Relaxed point defects in Tl2CdGeTe4 (I-42m)

Each is one defect in a periodic cell, named by the atoms that it adds and removes. Nearby atoms may have rearranged, and its site needn't be the most stable one. Unless it was free, the lattice is the bulk crystal's, which may come from another functional.

Te in place of one Tl atom (Cd6Ge6Te25Tl11, charge +3), relaxed in r2SCAN+rVV10:
48
Lattice="-8.443 8.443 0 8.443 8.443 0 4.2215 4.2215 -10.6527" pbc="T T T"
Te 4.533 7.41 -10.586
Tl 8.157 12.584 -10.564
Ge 0.027 16.839 -10.609
Te 6.636 9.654 -9.227
Te 1.612 7.036 -9.111
Te -1.379 9.951 -9.148
Te 1.422 15.448 -8.934
Te -2.782 13.931 -8.789
Te 5.681 14.191 -8.805
Te 10.961 11.119 -8.561
Te 2.816 11.194 -8.632
Tl 4.263 16.953 -7.156
Ge 3.97 4.235 -7.062
Cd 8.232 8.451 -7.065
Cd 0.065 8.587 -7.138
Tl 0.184 12.699 -7.142
Ge 4.277 12.74 -7.113
Tl 8.326 12.855 -7.108
Tl 4.211 8.572 -6.938
Te 2.623 5.841 -5.532
Te 5.748 11.27 -5.524
Te -2.833 11.366 -5.522
Te 2.798 14.222 -5.546
Te 9.936 9.944 -5.3
Te -1.413 7.11 -5.184
Te 1.564 10.02 -5.185
Te 6.913 7.112 -4.917
Tl 0.004 4.328 -3.625
Cd 4.125 4.437 -3.6
Tl -4.12 8.373 -3.636
Ge 0.086 8.541 -3.581
Cd 4.231 12.711 -3.575
Tl -0.015 12.791 -3.62
Ge 0.204 16.952 -3.544
Tl 4.113 8.622 -3.406
Te 1.459 7.001 -1.967
Te -1.431 9.998 -2.03
Te 1.594 15.385 -1.966
Te 7.141 9.914 -1.808
Te -2.546 5.658 -1.665
Te 5.638 5.672 -1.59
Te -5.704 11.122 -1.572
Te 2.82 11.243 -1.559
Ge -4.084 4.282 -0.069
Tl -3.962 8.304 -0.101
Cd -0.081 8.419 -0.038
Tl -0.007 12.477 -0.027
Cd -0.201 16.262 -0.041

Te in place of one Tl atom (Cd6Ge6Te25Tl11, charge +1), relaxed in r2SCAN+rVV10:
48
Lattice="-8.443 8.443 0 8.443 8.443 0 4.2215 4.2215 -10.6527" pbc="T T T"
Cd 4.043 12.548 -10.629
Ge 8.41 16.805 -10.625
Ge 8.524 8.527 -10.501
Cd -4.143 12.497 -10.465
Tl 0.054 12.659 -10.543
Tl 4.177 16.885 -10.523
Te 1.458 6.886 -9.089
Te -1.414 9.909 -9.053
Te 7.016 9.976 -8.965
Te 1.473 15.439 -8.919
Te 5.603 14.099 -8.801
Te -2.56 14.046 -8.671
Te 2.574 11.244 -8.591
Te 11.223 11.231 -8.452
Tl 4.209 8.414 -7.758
Tl 8.384 12.844 -7.477
Cd -0.023 8.343 -7.111
Ge 4.182 12.677 -7.096
Tl 4.314 16.918 -7.058
Cd 8.401 8.462 -6.975
Ge -4.055 12.694 -6.987
Tl 0.013 12.713 -6.87
Te 5.641 11.108 -5.584
Te 2.954 5.892 -5.529
Te 2.826 14.178 -5.445
Te -2.728 11.223 -5.292
Te 1.454 9.849 -5.197
Te -1.61 7.056 -5.097
Te 1.643 18.314 -5.111
Te 6.992 7.103 -4.896
Tl 0.11 4.312 -4.379
Tl 4.157 8.54 -3.735
Cd 4.178 12.491 -3.592
Cd 4.12 4.305 -3.466
Ge -0.049 8.475 -3.547
Tl 0.005 12.713 -3.47
Tl -4.184 8.462 -3.426
Ge 0.216 16.913 -3.432
Te 1.374 6.919 -1.919
Te -1.461 9.955 -1.921
Te 1.559 15.367 -1.806
Te -2.701 5.506 -1.651
Te 7.11 9.893 -1.739
Te 2.638 11.204 -1.559
Te -2.713 14.146 -1.556
Te 2.731 2.82 -1.396
Te -0.073 4.001 -1.237
Tl 3.977 8.373 -0.234

Te in place of one Ge atom (Cd6Ge5Te25Tl12, charge +2), relaxed in r2SCAN+rVV10:
48
Lattice="-8.443 8.443 0 8.443 8.443 0 4.2215 4.2215 -10.6527" pbc="T T T"
Cd 4.272 12.44 -10.63
Tl 0.188 12.598 -10.633
Tl 4.232 16.89 -10.633
Ge 0.069 16.934 -10.475
Te 5.855 5.924 -9.296
Te 1.481 6.988 -9.118
Te -1.481 9.962 -9.147
Te 6.983 9.979 -8.98
Te 1.528 15.453 -8.906
Te 5.636 14.137 -8.834
Te 2.714 11.161 -8.647
Te 11.211 11.229 -8.623
Cd -0.086 8.411 -7.208
Tl 4.271 8.442 -7.167
Tl 8.378 12.711 -7.164
Ge 4.241 12.67 -7.146
Tl -0.032 12.792 -7.104
Cd 8.369 8.442 -7.013
Te -3.974 12.713 -7.016
Tl 4.281 16.914 -7.035
Te 2.741 14.142 -5.601
Te 5.695 11.208 -5.536
Te 2.722 5.669 -5.353
Te 1.49 9.887 -5.34
Te -1.461 6.911 -5.194
Te -1.514 15.344 -5.083
Te 1.481 18.334 -5.116
Te -2.615 10.961 -4.741
Ge 0.065 8.419 -3.716
Tl -0.105 4.127 -3.554
Tl 4.201 8.548 -3.637
Cd 4.116 12.589 -3.615
Tl 0.2 12.707 -3.562
Tl -4.355 8.177 -3.512
Ge 0.001 16.845 -3.536
Cd 4.2 4.344 -3.368
Te -1.484 9.923 -2.247
Te 1.476 7.007 -2.039
Te 6.898 9.896 -2.044
Te 1.411 15.399 -1.868
Te -2.796 5.659 -1.732
Te 2.706 11.175 -1.582
Te 5.71 5.719 -1.475
Te -5.719 11.146 -1.246
Tl -0.131 4.338 -0.084
Tl 4.167 8.49 -0.051
Ge 4.215 12.675 -0.05
Cd 8.291 8.456 -0.043

Te in place of one Ge atom (Cd6Ge5Te25Tl12, charge +1, atomic moments summing to 0.6 μB), relaxed in r2SCAN+rVV10:
48
Lattice="-8.443 8.443 0 8.443 8.443 0 4.2215 4.2215 -10.6527" pbc="T T T"
Tl 0.157 12.656 -10.632
Tl 4.223 16.836 -10.62
Ge 0.054 16.904 -10.517
Te 5.804 5.868 -9.127
Te 1.476 6.989 -9.101
Te -1.472 9.96 -9.132
Te 6.981 9.954 -9
Te 1.516 15.445 -8.92
Te 5.684 14.104 -8.815
Te 2.731 11.166 -8.663
Te 11.118 11.167 -8.733
Cd -0.078 8.417 -7.181
Tl 4.255 8.439 -7.171
Ge 4.251 12.659 -7.151
Tl -0.044 12.722 -7.084
Tl 8.402 12.728 -7.142
Tl 4.287 16.928 -7.051
Cd 8.361 8.429 -7.025
Te -4.095 12.702 -7.029
Te 2.756 14.136 -5.596
Te 5.704 11.207 -5.528
Te 2.705 5.757 -5.259
Te 1.483 9.887 -5.294
Te -1.47 6.929 -5.174
Te 1.485 18.346 -5.151
Te -1.5 15.359 -5.063
Te -2.598 11.027 -5.033
Ge 0.04 8.431 -3.651
Tl -0.064 4.16 -3.557
Tl 4.209 8.538 -3.607
Cd 4.138 12.616 -3.609
Tl -4.282 8.271 -3.518
Tl 0.137 12.679 -3.528
Ge 0.027 16.862 -3.54
Cd 4.201 4.205 -3.397
Te -1.473 9.897 -2.103
Te 1.477 6.986 -2.017
Te 6.94 9.908 -2.024
Te 1.453 15.412 -1.891
Te -2.78 5.674 -1.713
Te 2.724 11.188 -1.585
Te -2.729 14.131 -1.504
Te -5.701 11.162 -1.359
Tl -0.067 4.321 -0.072
Tl 4.163 8.457 -0.058
Cd -0.067 8.369 -0.047
Cd 8.333 8.437 -0.038
Ge 4.225 12.682 -0.041

Cd in place of one Te atom (Cd7Ge6Te23Tl12, charge +2), relaxed in r2SCAN+rVV10:
48
Lattice="-8.443 8.443 0 8.443 8.443 0 4.2215 4.2215 -10.6527" pbc="T T T"
Tl 4.367 8.85 -10.613
Cd 4.208 12.697 -10.648
Tl 8.331 12.7 -10.616
Ge 0.091 16.899 -10.582
Tl 4.295 16.582 -10.539
Cd 4.042 5.812 -9.634
Te -1.395 9.996 -9.125
Te 7.074 9.939 -9.013
Te 1.377 7.001 -8.938
Te 1.473 15.434 -8.932
Te 5.773 14.102 -8.715
Te 2.789 11.181 -8.636
Te 11.036 11.144 -8.43
Ge 4.238 4.461 -7.296
Tl 4.255 8.464 -7.058
Tl 0.088 12.7 -7.097
Ge 4.299 12.655 -7.069
Tl 4.286 16.98 -7.098
Cd 8.384 8.4 -6.991
Cd -0.139 8.592 -7.034
Tl 8.365 12.683 -6.975
Te -2.704 11.413 -5.682
Te 2.753 5.798 -5.555
Te 5.706 11.135 -5.46
Te 2.837 14.176 -5.534
Te 1.559 9.927 -5.19
Te 1.54 18.391 -5.183
Te -1.461 7.016 -5.054
Te 7.008 7.053 -4.898
Cd 4.054 4.096 -3.688
Tl -4.124 8.56 -3.566
Cd 4.215 12.669 -3.556
Tl 0.064 4.23 -3.532
Ge 0.095 8.474 -3.545
Tl 0.185 12.789 -3.54
Tl 4.256 8.498 -3.45
Ge 0.215 16.95 -3.435
Te -1.366 9.997 -2.002
Te 1.52 6.984 -1.915
Te -2.766 14.015 -1.752
Te 1.614 15.471 -1.809
Te -2.647 5.687 -1.68
Te 7.163 9.895 -1.725
Te -5.639 11.218 -1.466
Te 2.784 11.235 -1.529
Cd -0.845 15.697 -0.433
Tl -4.006 8.489 -0.06
Ge -4.131 4.289 -0.032

Cd in place of one Tl atom (Cd7Ge6Te24Tl11, charge +1), relaxed in r2SCAN+rVV10:
48
Lattice="-8.443 8.443 0 8.443 8.443 0 4.2215 4.2215 -10.6527" pbc="T T T"
Tl 4.185 16.78 -10.639
Cd 4.5 7.425 -10.502
Tl 8.237 12.58 -10.517
Te 6.57 9.668 -9.304
Te 1.714 7.116 -9.183
Te -1.382 9.917 -9.127
Te 1.383 15.457 -8.984
Te 5.667 14.18 -8.803
Te -2.73 13.933 -8.722
Te 11.068 11.136 -8.609
Te 2.761 11.218 -8.629
Cd 0.091 8.503 -7.16
Ge 4.129 4.178 -7.067
Cd 8.182 8.498 -7.148
Tl 0.074 12.71 -7.062
Ge 4.248 12.74 -7.116
Tl 4.258 16.935 -7.111
Tl 4.194 8.525 -7.02
Tl 8.4 12.83 -7.032
Te 2.727 5.748 -5.528
Te -2.774 11.231 -5.486
Te 5.735 11.276 -5.536
Te 2.79 14.228 -5.534
Te 9.869 9.944 -5.333
Te -1.38 7.065 -5.168
Te 1.561 9.983 -5.218
Te 6.924 7.057 -5.021
Cd 4.155 4.254 -3.572
Tl -4.164 8.456 -3.575
Ge 0.116 8.518 -3.583
Ge 8.52 8.541 -3.568
Cd 4.224 12.701 -3.585
Tl 0.035 12.761 -3.569
Tl 0.034 4.319 -3.472
Tl 4.235 8.564 -3.438
Te 1.509 7.007 -1.955
Te -1.403 9.968 -2.016
Te 1.508 15.443 -1.997
Te 7.072 9.98 -1.86
Te -2.622 5.738 -1.715
Te 5.63 5.665 -1.602
Te -5.738 11.119 -1.61
Te 2.826 11.234 -1.556
Ge -4.084 4.312 -0.088
Tl -4.131 8.39 -0.026
Cd -0.085 8.383 -0.033
Ge -4.264 12.596 -0.029
Cd -0.121 16.571 -0.01

Cd in place of one Ge atom (Cd7Ge5Te24Tl12, charge -2), relaxed in r2SCAN+rVV10:
48
Lattice="-8.443 8.443 0 8.443 8.443 0 4.2215 4.2215 -10.6527" pbc="T T T"
Cd 4.185 4.204 -10.554
Ge 0.035 8.467 -10.65
Cd 4.159 12.607 -10.58
Tl 8.573 12.63 -10.646
Te -1.46 9.924 -9.066
Te 6.971 9.917 -9.149
Te 1.467 15.429 -9.091
Te 1.472 7.014 -9.002
Te 5.805 5.811 -8.851
Te 2.618 19.479 -8.822
Te 5.687 14.138 -8.712
Te 2.739 11.164 -8.584
Cd 8.364 8.411 -7.156
Tl 4.259 8.33 -7.089
Cd -0.09 8.416 -7.059
Cd -4.214 12.64 -7.11
Tl -0.144 12.657 -7.109
Ge 4.251 12.672 -7.072
Tl 8.554 12.658 -7.114
Tl 4.213 17.008 -7.093
Te 5.72 11.221 -5.466
Te 2.749 14.139 -5.516
Te 2.598 5.822 -5.424
Te -2.596 11.039 -5.384
Te 1.47 9.9 -5.165
Te 9.893 9.896 -5.238
Te -1.455 15.408 -5.102
Te -1.474 6.945 -5.044
Cd 4.22 4.223 -3.741
Tl 4.138 8.397 -3.562
Tl -4.165 8.522 -3.568
Tl 0.13 4.297 -3.538
Ge 0.031 8.439 -3.5
Tl -0.029 12.563 -3.536
Cd 4.172 12.645 -3.54
Ge 0.034 16.894 -3.536
Te 6.997 9.911 -1.963
Te 1.476 6.996 -1.851
Te -1.456 9.882 -1.886
Te 1.479 15.448 -1.916
Te -2.754 14.122 -1.76
Te 2.792 2.796 -1.686
Te -2.746 5.694 -1.638
Te 2.76 11.19 -1.53
Ge -4.186 12.687 -0.075
Tl 0.055 4.057 -0.014
Tl -4.347 8.547 -0.013
Tl -0.091 12.743 -0.002

Tl in place of one Te atom (Cd6Ge6Te23Tl13, charge +1), loosely relaxed in r2SCAN+rVV10:
48
Lattice="-8.443 8.443 0 8.443 8.443 0 4.2215 4.2215 -10.6527" pbc="T T T"
Ge 0.017 8.449 -10.651
Cd 4.193 12.636 -10.629
Tl 8.329 12.713 -10.57
Ge 0.066 16.935 -10.65
Tl 4.225 16.746 -10.544
Te -1.49 9.925 -9.097
Te 1.471 6.989 -9.028
Te 6.969 9.882 -9.038
Te 1.423 15.394 -9.005
Tl 6.344 6.408 -8.899
Te 2.689 11.179 -8.663
Te 5.68 14.117 -8.708
Te 2.806 19.654 -8.421
Cd -0.101 8.404 -7.099
Ge 4.207 12.657 -7.091
Tl 8.495 12.709 -7.061
Ge -3.93 12.873 -7.141
Tl 4.001 8.512 -7.01
Cd 8.462 8.485 -7.041
Tl -0.034 12.489 -7.016
Tl 4.277 16.917 -7.018
Te 2.754 5.716 -5.499
Te 5.662 11.167 -5.524
Te 2.686 14.107 -5.54
Te -2.728 11.148 -5.412
Te 1.449 9.913 -5.19
Te 1.523 18.402 -5.204
Te -1.475 6.945 -5.065
Te 6.975 6.977 -5.096
Cd 4.174 4.204 -3.612
Tl 0.187 4.263 -3.552
Tl -4.181 8.594 -3.567
Cd 4.092 12.561 -3.594
Ge 0.066 16.946 -3.552
Ge 0.018 8.438 -3.526
Tl 4.227 8.443 -3.508
Tl 0.021 12.697 -3.472
Te 7.002 9.941 -1.968
Te 1.48 6.978 -1.903
Te -1.438 9.92 -1.926
Te 1.492 15.491 -1.913
Te -2.777 5.628 -1.717
Te -2.729 14.149 -1.668
Te 2.778 2.79 -1.539
Te 2.727 11.167 -1.514
Cd 7.674 7.713 -0.343
Tl -0.146 4.398 -0.051
Tl -4.01 8.316 -0.101

Tl in place of one Te atom (Cd6Ge6Te23Tl13, charge -1), relaxed in r2SCAN+rVV10:
48
Lattice="-8.443 8.443 0 8.443 8.443 0 4.2215 4.2215 -10.6527" pbc="T T T"
Cd 4.233 12.638 -10.616
Tl 8.444 12.714 -10.574
Tl 4.249 16.823 -10.578
Ge 8.438 16.872 -10.64
Te 1.467 6.979 -9.004
Te -1.511 9.88 -9.039
Te 6.969 9.902 -9.043
Te 1.433 15.434 -9.008
Tl 6.284 6.432 -8.778
Te 2.694 11.202 -8.665
Te 5.673 14.148 -8.693
Te 2.819 19.654 -8.543
Ge -3.957 12.882 -7.196
Cd -0.112 8.376 -7.073
Tl 3.983 8.489 -7.062
Ge 4.209 12.67 -7.073
Tl 8.561 12.665 -7.101
Cd 8.507 8.551 -6.999
Tl -0.051 12.534 -7.012
Tl 4.179 16.966 -7.015
Te 2.742 5.694 -5.512
Te 5.695 11.182 -5.507
Te 2.699 14.105 -5.482
Te 6.827 6.86 -5.429
Te -2.752 11.173 -5.44
Te 1.443 9.914 -5.179
Te 10.011 10.057 -5.201
Te -1.481 6.932 -5.025
Tl 0.133 4.188 -3.583
Cd 4.194 4.237 -3.593
Tl 4.334 8.446 -3.573
Cd 4.12 12.544 -3.555
Ge 0.02 16.857 -3.581
Ge 0.023 8.432 -3.506
Tl -4.259 8.589 -3.526
Tl -0.049 12.775 -3.468
Te 1.506 6.987 -1.897
Te -1.45 9.906 -1.917
Te 6.955 10.049 -1.882
Te 1.649 15.356 -1.856
Te -2.766 5.635 -1.676
Te 5.706 5.754 -1.659
Te 2.727 11.111 -1.503
Te -5.659 11.222 -1.55
Cd -0.544 16.313 -0.368
Tl -0.167 4.21 -0.08
Ge 4.274 4.276 0.001
Tl -4.172 8.245 -0.025

Tl in place of one Cd atom (Cd5Ge6Te24Tl13, charge +1), relaxed in r2SCAN+rVV10:
48
Lattice="-8.443 8.443 0 8.443 8.443 0 4.2215 4.2215 -10.6527" pbc="T T T"
Cd 4.138 12.621 -10.651
Tl 0.098 12.67 -10.64
Tl 8.379 12.676 -10.643
Ge 0.04 16.898 -10.64
Te 1.482 6.987 -9.058
Te -1.469 9.92 -9.114
Te 6.98 9.925 -9.084
Te 1.488 15.436 -9.02
Te -2.763 14.099 -8.79
Te 5.688 14.114 -8.758
Te 2.742 11.171 -8.63
Te 2.736 19.601 -8.55
Cd -0.055 8.42 -7.121
Cd 8.36 8.408 -7.11
Tl 4.225 8.459 -7.096
Tl -0.005 12.65 -7.108
Ge 4.248 12.663 -7.095
Tl 8.38 12.716 -7.086
Tl 4.323 16.837 -7.071
Ge -4.165 12.682 -7.046
Te 2.778 5.717 -5.512
Te 5.704 11.192 -5.483
Te 2.74 14.135 -5.544
Te -2.714 11.224 -5.445
Te 1.5 18.369 -5.269
Te 1.478 9.907 -5.217
Te -1.466 6.968 -5.094
Te -1.474 15.398 -5.085
Tl 0.095 4.267 -3.557
Tl -4.2 8.498 -3.566
Ge 0.041 8.459 -3.557
Cd 4.147 12.626 -3.571
Ge 0.065 16.908 -3.615
Cd 4.169 4.203 -3.521
Tl 4.189 8.415 -3.549
Tl 0.006 12.665 -3.545
Te -1.46 9.917 -1.985
Te 7.017 9.954 -2.036
Te 1.482 6.996 -1.928
Te 1.509 15.466 -1.949
Te -2.754 5.676 -1.682
Te 2.743 11.176 -1.554
Te -2.737 14.144 -1.626
Te -5.688 11.178 -1.52
Ge -4.193 4.228 -0.021
Tl -0.027 4.291 -0.005
Tl 8.292 8.359 -0.012
Tl -0.016 12.571 -0.001

Tl in place of one Cd atom (Cd5Ge6Te24Tl13, charge -1), relaxed in r2SCAN+rVV10:
48
Lattice="-8.443 8.443 0 8.443 8.443 0 4.2215 4.2215 -10.6527" pbc="T T T"
Ge 0.032 8.444 -10.634
Tl -0.117 12.58 -10.599
Cd 4.064 12.609 -10.632
Tl 4.28 16.885 -10.606
Te 6.988 9.925 -9.097
Te 1.456 15.412 -9.059
Te 1.482 6.958 -9.031
Te -1.451 9.879 -9.014
Te -2.753 14.044 -8.766
Te 5.656 14.146 -8.818
Te 2.67 11.157 -8.652
Te 2.624 19.432 -8.307
Tl 4.349 8.446 -7.167
Cd -0.01 8.409 -7.055
Cd 8.353 8.376 -7.112
Ge -4.15 12.608 -7.105
Ge 4.262 12.626 -7.115
Tl 0.003 12.76 -7.052
Tl 8.394 12.797 -7.131
Tl 4.387 16.812 -7.025
Te 2.857 5.739 -5.579
Te 2.789 14.165 -5.544
Te -2.684 11.218 -5.442
Te 5.761 11.215 -5.416
Te 1.561 18.321 -5.345
Te 1.548 9.878 -5.184
Te -1.457 15.406 -5.074
Te -1.442 6.98 -5.036
Tl 0.249 4.281 -3.675
Cd 4.174 4.202 -3.564
Tl 4.281 8.379 -3.553
Cd 4.165 12.674 -3.573
Ge 0.093 16.971 -3.567
Tl -4.261 8.461 -3.484
Ge 0.079 8.479 -3.51
Tl 0.12 12.749 -3.524
Te 6.884 10.227 -2.355
Te -1.437 9.954 -1.979
Te 1.495 15.394 -1.951
Te 1.472 6.988 -1.859
Te 2.736 2.743 -1.567
Te -2.754 5.687 -1.631
Te 2.751 11.203 -1.551
Te -2.741 14.125 -1.647
Tl 7.894 8.374 -0.088
Tl -0.065 4.152 -0.048
Tl 4.126 8.478 -0.027
Ge -4.194 12.667 -0.012

Ge in place of one Te atom (Cd6Ge7Te23Tl12, charge -2), relaxed in r2SCAN+rVV10:
48
Lattice="-8.443 8.443 0 8.443 8.443 0 4.2215 4.2215 -10.6527" pbc="T T T"
Tl 4.243 8.07 -10.63
Ge -0.007 8.446 -10.641
Cd 4.121 12.561 -10.615
Tl -0.284 12.751 -10.488
Cd -3.954 12.89 -10.526
Te 6.987 9.928 -9.125
Te 1.533 15.47 -9.057
Te 1.461 6.984 -9.025
Te -1.517 9.885 -9.045
Ge 5.816 5.925 -8.683
Te 5.65 14.129 -8.743
Te 2.83 19.679 -8.688
Te 2.766 11.112 -8.585
Ge 4.382 4.426 -7.265
Tl 4.4 8.237 -7.168
Tl 8.476 12.626 -7.179
Cd -0.08 8.394 -7.083
Cd 8.408 8.448 -7.137
Ge 4.255 12.64 -7.076
Tl -0.173 12.769 -7.149
Tl 4.175 16.946 -7.055
Te 2.698 5.67 -5.552
Te -2.747 11.235 -5.542
Te 2.737 14.093 -5.506
Te 5.759 11.24 -5.434
Te 1.448 9.917 -5.219
Te 9.902 9.91 -5.168
Te -1.46 6.942 -5.06
Te -1.431 15.394 -5.147
Tl 4.132 8.439 -3.74
Cd 4.172 4.216 -3.634
Tl -0.055 12.546 -3.568
Tl -0.046 4.209 -3.473
Tl -4.236 8.392 -3.514
Ge 0.03 8.462 -3.525
Cd 4.182 12.639 -3.515
Ge 0.03 16.855 -3.521
Te 6.954 9.865 -1.966
Te 1.504 7.016 -1.91
Te -1.521 9.854 -1.926
Te 1.497 15.395 -1.916
Te 5.683 5.704 -1.707
Te -2.789 5.721 -1.606
Te -5.633 11.195 -1.604
Te 2.748 11.142 -1.543
Tl -0.033 12.747 -0.051
Tl 4.326 8.417 -0.044
Ge -4.167 12.684 -0.029

Ge in place of one Te atom (Cd6Ge7Te23Tl12, charge -1, atomic moments summing to 0.5 μB), relaxed in r2SCAN+rVV10:
48
Lattice="-8.443 8.443 0 8.443 8.443 0 4.2215 4.2215 -10.6527" pbc="T T T"
Tl 4.271 8.086 -10.63
Cd 4.128 12.551 -10.616
Tl -0.207 12.719 -10.617
Ge 8.446 16.863 -10.636
Cd -3.968 12.877 -10.524
Te -1.487 9.886 -9.057
Te 6.988 9.928 -9.124
Te 1.501 15.454 -9.09
Te 1.439 6.963 -8.998
Te 5.651 14.09 -8.732
Te 2.805 19.686 -8.694
Ge 5.825 5.87 -8.625
Te 2.696 11.128 -8.606
Ge 4.364 4.375 -7.227
Tl 4.39 8.358 -7.185
Tl -0.11 12.843 -7.18
Cd -0.077 8.411 -7.067
Cd 8.422 8.45 -7.14
Ge 4.206 12.637 -7.089
Tl 8.466 12.614 -7.105
Tl 4.17 16.954 -7.083
Te 2.746 5.711 -5.56
Te -2.731 11.216 -5.545
Te 5.675 11.176 -5.483
Te 2.722 14.096 -5.498
Te 1.442 9.906 -5.174
Te 1.469 18.353 -5.175
Te -1.49 6.945 -5.078
Te -1.453 15.424 -5.145
Cd 4.203 4.227 -3.641
Tl 4.128 8.412 -3.602
Tl -0.057 12.582 -3.571
Tl -0.009 4.238 -3.522
Tl -4.225 8.424 -3.529
Ge 0.012 8.434 -3.521
Cd 4.171 12.617 -3.52
Ge 0.025 16.878 -3.526
Te 1.466 6.965 -1.913
Te -1.482 9.877 -1.928
Te 6.977 9.885 -1.941
Te 1.485 15.41 -1.93
Te 5.701 5.7 -1.699
Te -2.753 5.657 -1.604
Te -5.651 11.208 -1.631
Te 2.732 11.149 -1.531
Tl 4.345 8.426 -0.014
Ge -4.183 12.69 -0.048
Tl -0.014 12.758 -0.027

Ge in place of one Cd atom (Cd5Ge7Te24Tl12, charge +2), relaxed in r2SCAN+rVV10:
48
Lattice="-8.443 8.443 0 8.443 8.443 0 4.2215 4.2215 -10.6527" pbc="T T T"
Tl 8.329 12.643 -10.638
Ge 12.632 12.648 -10.65
Tl 0.207 12.668 -10.632
Tl 4.205 16.734 -10.646
Ge 0.04 16.889 -10.613
Te 1.495 6.997 -9.093
Te -1.46 9.92 -9.135
Te 6.983 9.894 -9.034
Te -2.808 14.068 -8.995
Te 1.483 15.448 -8.97
Te 2.846 19.704 -8.839
Te 5.685 14.114 -8.738
Te 2.747 11.183 -8.635
Cd -0.046 8.423 -7.143
Tl 4.194 8.495 -7.095
Ge -4.169 12.69 -7.118
Tl 0.028 12.66 -7.116
Ge 4.242 12.669 -7.083
Tl 8.353 12.712 -7.101
Tl 4.302 16.815 -7.099
Cd 8.382 8.424 -7.036
Te 2.764 5.686 -5.562
Te -2.734 11.225 -5.518
Te 5.707 11.182 -5.494
Te 2.724 14.152 -5.549
Te 1.463 9.923 -5.235
Te -1.469 6.958 -5.139
Te 1.475 18.358 -5.116
Te 6.959 6.96 -5.021
Cd 4.184 4.2 -3.556
Tl 4.145 8.419 -3.559
Ge 0.027 8.452 -3.589
Cd 4.143 12.623 -3.59
Tl 0.055 4.253 -3.521
Tl -4.191 8.462 -3.536
Tl -0.006 12.637 -3.538
Ge 0.026 16.888 -3.518
Te 1.485 6.998 -1.973
Te -1.46 9.921 -2.018
Te -2.763 5.682 -1.71
Te 7.044 9.84 -1.749
Te 1.415 15.494 -1.7
Te 2.748 11.177 -1.576
Te -2.751 14.128 -1.614
Te -5.659 11.181 -1.529
Ge -4.191 4.23 -0.049
Tl -0.007 4.396 -0.029
Cd -0.064 8.41 -0.015

Ge in place of one Tl atom (Cd6Ge7Te24Tl11, charge +1), relaxed in r2SCAN+rVV10:
48
Lattice="-8.443 8.443 0 8.443 8.443 0 4.2215 4.2215 -10.6527" pbc="T T T"
Cd 4.153 20.696 -10.65
Tl 8.286 12.614 -10.579
Ge -0.015 16.851 -10.626
Te 6.8 9.812 -9.167
Te 1.586 7.007 -9.104
Te -1.39 9.928 -9.117
Te 1.423 15.437 -8.98
Te -2.763 14.048 -8.83
Te 5.692 14.166 -8.787
Te 2.766 11.215 -8.63
Te 11.059 11.167 -8.589
Tl 4.228 8.545 -7.17
Ge 4.108 4.275 -7.101
Cd 0.045 8.47 -7.142
Cd 8.299 8.504 -7.098
Tl 0.09 12.679 -7.102
Ge 4.255 12.734 -7.108
Tl 8.368 12.798 -7.059
Tl 4.259 16.952 -7.135
Te 2.703 5.813 -5.536
Te -2.809 11.316 -5.512
Te 5.707 11.257 -5.512
Te 2.773 14.214 -5.543
Te 9.932 9.954 -5.252
Te 1.531 9.97 -5.211
Te -1.437 7.065 -5.138
Te 6.932 7.099 -4.999
Cd 4.077 4.293 -3.577
Tl -4.179 8.428 -3.59
Ge 0.08 8.517 -3.568
Cd 4.189 12.707 -3.569
Tl -0.049 12.76 -3.606
Tl -0.009 4.346 -3.514
Tl 4.155 8.567 -3.489
Ge 0.13 16.957 -3.539
Te 1.482 7.004 -1.955
Te -1.429 9.971 -1.999
Te 1.548 15.384 -1.989
Te 7.134 9.947 -1.809
Te -2.626 5.676 -1.673
Te 5.636 5.638 -1.632
Te 2.794 11.233 -1.556
Te -5.747 11.12 -1.535
Tl -4.034 8.344 -0.05
Ge 0.261 3.146 -0.021
Ge -4.103 4.256 -0.043
Cd -0.065 8.397 -0.021
Tl -0.019 12.549 -0.009
